Relaxed structures: Fm-3m PaN(100) on I4/mcm Co2B(211)

4 cells of PaN(100) on 2 of Co2B(211), with [01-1] along [11-3]; the film is strained by +4.5% and +3.1% in the plane and −3.1% along its normal. The learned potential PET-MAD placed the film on the substrate, for up to three pairs of terminations. DFT then relaxed up to 6 Å on each side of the interface, with the rest of the substrate held and the rest of the film rigid, and the same atoms of each slab alone.

The interface (24 B, 48 Co, 20 N and 20 Pa atoms), relaxed in r2SCAN+rVV10:
112
Lattice="3.3175 6.4487 0 -4.8249 6.4487 0 0 0 35.84" pbc="T T F"
B 0.905 3.121 6.649
B 0.151 9.569 6.649
Co -1.024 6.096 6.808
Co 3.047 6.096 6.808
Co -1.131 3.426 7.126
Co -2.99 7.739 7.147
Co 1.081 7.739 7.147
Co -1.884 9.875 7.126
Co -3.097 5.068 7.466
Co 0.974 5.068 7.466
B -0.201 1.595 7.625
B -0.955 8.044 7.625
B -2.06 6.518 8.6
B 2.011 6.518 8.6
Co 0.836 3.045 8.759
Co 0.082 9.494 8.759
Co -1.131 4.687 9.099
Co -4.096 6.824 9.078
Co -0.025 6.824 9.078
Co -1.884 11.136 9.099
Co -1.237 2.017 9.417
Co -1.991 8.466 9.417
B -3.166 4.993 9.576
B 0.905 4.993 9.576
B -0.201 3.467 10.552
B -0.954 9.916 10.552
Co -2.13 6.443 10.711
Co 1.942 6.443 10.711
Co 0.729 1.636 11.05
Co -2.236 3.773 11.029
Co 1.835 3.773 11.029
Co -0.025 8.085 11.05
Co -0.131 5.415 11.368
Co -0.885 11.864 11.368
B -1.307 1.942 11.527
B -2.06 8.39 11.527
B -3.166 6.865 12.503
B 0.905 6.865 12.503
Co -0.258 3.384 12.664
Co -1.009 9.831 12.657
Co -0.371 0.717 12.981
Co -2.243 5.032 13.003
Co 1.831 5.03 12.995
Co -1.128 7.165 12.976
Co -3.091 8.809 13.326
Co 0.982 8.803 13.327
B -0.198 5.332 13.47
B -0.954 11.774 13.475
B -1.292 3.801 14.44
B -2.037 10.271 14.407
Co -3.24 6.795 14.635
Co 0.83 6.791 14.625
Co 0.737 4.112 14.943
Co -1.116 8.406 14.946
Co -0.009 10.551 14.942
Co -0.364 1.96 14.951
Co -1.253 5.754 15.237
Co 2.822 5.767 15.239
B -3.171 8.735 15.453
B 0.937 8.729 15.46
B -4.285 7.17 16.525
B -0.217 7.167 16.473
Co -2.1 10.194 16.51
Co -1.371 3.768 16.597
Co 0.727 5.302 16.937
Co 1.843 7.508 16.903
Co -2.252 7.59 16.904
Co -3.32 5.348 16.958
Co -0.126 9.114 17.243
Co 0.63 2.713 17.277
B 2.762 5.711 17.267
B -1.288 5.824 17.269
Pa -2.474 10.043 19.119
Pa -1.44 4.126 19.25
Pa 0.141 7.423 19.219
Pa -4.239 6.865 19.311
N -2.176 7.649 19.847
N -1.056 1.983 19.911
N 0.711 5.308 19.856
N -0.492 10.817 19.883
N -1.436 4.697 21.985
Pa 0.932 5.445 22.043
N -4.612 6.444 21.968
N 0.185 7.934 22.015
N -2.971 9.645 22.049
Pa -0.742 2.235 22.091
Pa -2.168 7.322 22.061
Pa -0.514 10.55 22.055
N -0.662 2.358 24.479
Pa -1.453 4.776 24.479
N 0.997 5.582 24.479
Pa -4.695 6.388 24.479
N -2.245 7.194 24.479
Pa 0.206 8.001 24.479
Pa -3.036 9.613 24.479
N -0.586 10.419 24.479
Pa -0.675 2.352 26.865
N -1.481 4.782 26.942
Pa 0.984 5.576 26.865
N -4.722 6.394 26.942
Pa -2.258 7.188 26.865
N 0.178 8.006 26.942
N -3.064 9.618 26.942
Pa -0.599 10.412 26.865
N -0.883 2.353 29.245
Pa -1.47 4.771 29.177
N 0.776 5.577 29.245
Pa -4.712 6.383 29.177
N -2.466 7.189 29.245
Pa 0.189 7.996 29.177
Pa -3.053 9.608 29.177
N -0.807 10.414 29.245

The strained slab of Fm-3m PaN(100) alone (20 N and 20 Pa atoms), relaxed in r2SCAN+rVV10:
40
Lattice="3.3175 6.4487 0 -4.8249 6.4487 0 0 0 23.04" pbc="T T F"
N -0.709 2.318 6.689
N 0.949 5.544 6.688
N -2.291 7.155 6.688
N -0.634 10.379 6.689
Pa -1.477 4.75 6.781
Pa -4.719 6.363 6.781
Pa 0.181 7.974 6.781
Pa -3.059 9.587 6.781
Pa -0.673 2.332 9.132
N -1.455 4.751 9.081
Pa 0.986 5.556 9.132
N -4.697 6.363 9.081
Pa -2.256 7.169 9.132
N 0.204 7.976 9.081
N -3.038 9.588 9.081
Pa -0.597 10.393 9.132
N -0.663 2.334 11.518
Pa -1.454 4.753 11.518
N 0.996 5.559 11.518
Pa -4.696 6.365 11.518
N -2.246 7.171 11.518
Pa 0.205 7.977 11.518
Pa -3.037 9.589 11.518
N -0.587 10.395 11.518
Pa -0.676 2.328 13.904
Pa 0.983 5.552 13.904
Pa -2.259 7.164 13.904
Pa -0.6 10.389 13.904
N -1.481 4.758 13.981
N -4.723 6.37 13.981
N 0.177 7.982 13.981
N -3.064 9.595 13.981
Pa -1.471 4.748 16.216
Pa -4.712 6.36 16.216
Pa 0.188 7.972 16.216
Pa -3.054 9.584 16.216
N -0.884 2.329 16.284
N 0.775 5.554 16.284
N -2.467 7.166 16.284
N -0.808 10.39 16.284
